Relaxed point defects in CaCdSe2 (P3m1)

Each is one defect in a periodic cell, named by the atoms that it adds and removes. Nearby atoms may have rearranged, and its site needn't be the most stable one. Unless it was free, the lattice is the bulk crystal's, which may come from another functional.

One Se vacancy (Ca18Cd18Se35), relaxed in r2SCAN+rVV10:
71
Lattice="-12.7564 0 0 6.3782 -11.0474 0 -19.1346 11.0474 14.0767" pbc="T T T"
Ca -8.529 -7.351 0.099
Ca -4.228 -7.351 0.099
Ca -6.378 -3.673 0.137
Ca -12.756 -0.028 0.099
Ca -8.496 -0.005 0.137
Ca -4.261 -0.005 0.137
Ca 0 -7.386 0.168
Ca -10.612 -3.672 0.168
Ca -2.144 -3.672 0.168
Se -2.174 -8.594 1.508
Se 2.174 -8.594 1.508
Se -8.479 -4.951 1.508
Se -4.278 -4.951 1.508
Se 0 -4.91 1.49
Se -10.653 -1.185 1.508
Se -6.378 -1.227 1.515
Se -2.103 -1.185 1.508
Cd -6.378 -8.592 2.811
Cd -12.756 -4.91 4.023
Cd -8.464 -4.932 4.055
Cd -4.292 -4.932 4.055
Cd -14.883 -1.182 4.055
Cd -10.629 -1.182 4.055
Cd -6.378 -1.227 4.051
Cd -16.969 2.431 4.055
Cd -8.544 2.431 4.055
Se -6.378 -6.174 5.182
Se -10.64 -6.132 5.23
Se -2.117 -6.132 5.23
Se -12.756 -2.466 5.23
Se -8.515 -2.461 5.225
Se -4.241 -2.461 5.225
Se -14.85 1.246 5.182
Se -10.662 1.246 5.182
Se -6.378 1.24 5.225
Ca -6.378 -3.722 7.126
Ca -16.974 0.02 7.126
Ca -12.756 0.04 7.087
Ca -8.538 0.02 7.126
Ca -14.848 3.663 7.087
Ca -10.665 3.663 7.087
Ca -14.888 -3.679 7.183
Ca -10.625 -3.679 7.183
Ca -19.135 3.676 7.183
Se -19.135 -1.227 8.481
Se -14.858 -1.204 8.531
Se -10.655 -1.204 8.531
Se -21.293 2.465 8.531
Se -16.976 2.465 8.531
Se -12.756 2.455 8.52
Se -23.394 6.104 8.531
Se -14.875 6.104 8.531
Se -19.135 6.137 8.559
Cd -19.135 -1.227 10.999
Cd -14.877 -1.235 11.048
Cd -10.635 -1.235 11.048
Cd -21.257 2.463 11.048
Cd -17.012 2.463 11.048
Cd -12.756 2.455 11.022
Cd -23.378 6.137 11.048
Cd -14.891 6.137 11.048
Cd -19.135 6.137 11.076
Se -23.417 1.245 12.322
Se -19.135 1.223 12.268
Se -14.852 1.245 12.322
Se -25.513 4.875 12.322
Se -21.268 4.906 12.299
Se -17.001 4.906 12.299
Se -27.635 8.595 12.268
Se -23.391 8.595 12.268
Se -19.135 8.601 12.299
